Relaxed point defects in Li4Mg2GeSi3Te4S8 (P1)

Each is one defect in a periodic cell, named by the atoms that it adds and removes. Nearby atoms may have rearranged, and its site needn't be the most stable one. Unless it was free, the lattice is the bulk crystal's, which may come from another functional.

One Mg vacancy (Ge3Li12Mg5S24Si9Te12, charge -2), loosely relaxed in r2SCAN:
65
Lattice="8.3853 6.499 0.0006 2.515 -3.249 12.248 11.7306 -6.4779 0.0009" pbc="T T T"
S 13.468 -2.737 0.098
S 8.509 3.781 0.148
S 6.806 -2.707 0.152
Ge 12.457 -3.509 1.894
Te 9.964 -2.723 1.921
Te 16.713 -2.627 1.91
Li 9.84 0.201 1.862
Li 16.636 0.25 1.91
S 7.473 0.756 1.946
S 14.245 0.751 1.937
Ge 7.427 3.001 1.91
Ge 14.122 2.993 1.909
Te 11.642 3.714 1.893
S 12.522 -5.741 1.956
Li 3.189 0.19 2.011
S 10.844 0.747 4.02
S 9.215 -5.647 4.106
Si 15.861 -3.555 4.123
Te 13.45 -2.669 4.131
Li 13.226 0.207 4.11
S 4.139 0.87 4.115
Li 11.646 -6.266 4.236
Si 9.119 -3.521 4.172
Te 6.712 -2.725 4.199
Li 6.449 0.265 4.206
Si 10.85 2.892 4.182
Te 8.443 3.76 4.16
S 3.421 -2.738 5.733
S 10.105 -2.728 5.842
S 16.811 -2.677 5.79
Mg 9.912 -0.29 6.06
Mg 16.608 -0.272 6.083
S 14.294 0.507 6.304
S 12.608 -5.973 6.388
S 7.632 0.488 6.354
Li 16.339 -3.772 7.944
Li 11.302 2.905 7.895
Si 11.553 -6.647 7.97
S 16.298 -6.155 8.034
Li 9.576 -3.696 8.033
Si 6.559 -0.181 8.044
Si 13.29 -0.219 7.992
S 11.25 0.395 8.035
S 9.467 -6.131 8.117
Te 13.496 -2.756 8.051
Te 6.84 -2.739 8.121
Te 20.2 -2.701 8.081
Li 15.406 -6.888 10.133
Te 12.581 -5.97 10.223
S 3.698 -2.889 10.183
S 17.121 -2.896 10.199
S 10.405 -2.836 10.205
Li 10.433 -0.377 10.226
Te 7.699 0.507 10.223
Te 14.297 0.496 10.207
Si 5.747 -3.458 10.282
Si 12.45 -3.459 10.265
Si 19.186 -3.449 10.268
Li 17.077 -0.449 10.273
S 6.723 -2.779 12.007
S 13.475 -2.745 11.953
S 20.187 -2.706 11.962
Mg 15.785 -3.567 12.176
Mg 9.047 -3.539 12.177
Mg 10.758 2.945 12.175

Ge in place of one Si atom (Ge4Li12Mg6S24Si8Te12, charge -1, atomic moments summing to 0.6 μB), loosely relaxed in r2SCAN:
66
Lattice="8.3853 6.499 0.0006 2.515 -3.249 12.248 11.7306 -6.4779 0.0009" pbc="T T T"
S 8.497 3.783 0.047
S 6.78 -2.74 0.129
S 13.475 -2.709 0.116
Ge 12.468 -3.509 1.899
Te 9.995 -2.677 1.947
Te 16.662 -2.696 1.925
Li 3.216 0.226 1.916
Li 16.579 0.195 1.91
Li 9.882 0.251 1.932
S 7.52 0.72 1.931
Ge 7.492 3.006 1.886
Ge 14.117 2.98 1.901
Te 11.628 3.787 1.95
S 12.578 -5.745 1.967
S 14.188 0.742 1.955
Li 11.592 -6.317 4.143
S 9.208 -5.653 4.087
Si 15.839 -3.502 4.148
Li 6.577 0.227 4.117
Li 13.237 0.202 4.142
S 4.198 0.842 4.101
S 10.878 0.859 4.131
Si 9.133 -3.523 4.159
Te 6.731 -2.719 4.177
Te 13.427 -2.709 4.182
Si 10.792 2.997 4.221
Te 8.393 3.753 4.357
S 3.508 -2.712 5.823
S 10.109 -2.724 5.836
S 16.797 -2.713 5.841
Mg 3.201 -0.288 6.066
Mg 9.903 -0.292 6.091
Mg 16.603 -0.285 6.059
S 12.659 -5.869 6.303
S 7.599 0.493 6.346
S 14.298 0.512 6.33
Si 11.631 -6.704 7.93
Te 20.202 -2.729 7.853
S 9.574 -6.122 8.017
Li 9.539 -3.682 8.007
Li 16.259 -3.658 8.046
Si 6.584 -0.237 8.03
Si 13.279 -0.208 8.016
Li 11.249 2.865 8.001
S 16.264 -6.119 8.058
Te 6.763 -2.778 8.059
Te 13.472 -2.742 8.054
S 11.234 0.397 8.063
Li 15.398 -6.904 10.226
Te 12.614 -6.008 10.17
S 3.698 -2.873 10.201
S 10.374 -2.896 10.178
S 17.008 -2.832 10.195
Li 10.342 -0.434 10.212
Li 17.104 -0.424 10.211
Te 7.592 0.405 10.238
Te 14.333 0.497 10.202
Si 5.739 -3.472 10.274
Si 12.425 -3.467 10.258
Ge 19.206 -3.42 10.258
S 6.761 -2.774 11.961
S 13.419 -2.767 11.959
S 20.239 -2.65 12.076
Mg 9.078 -3.571 12.191
Mg 15.745 -3.539 12.165
Mg 10.759 2.935 12.205
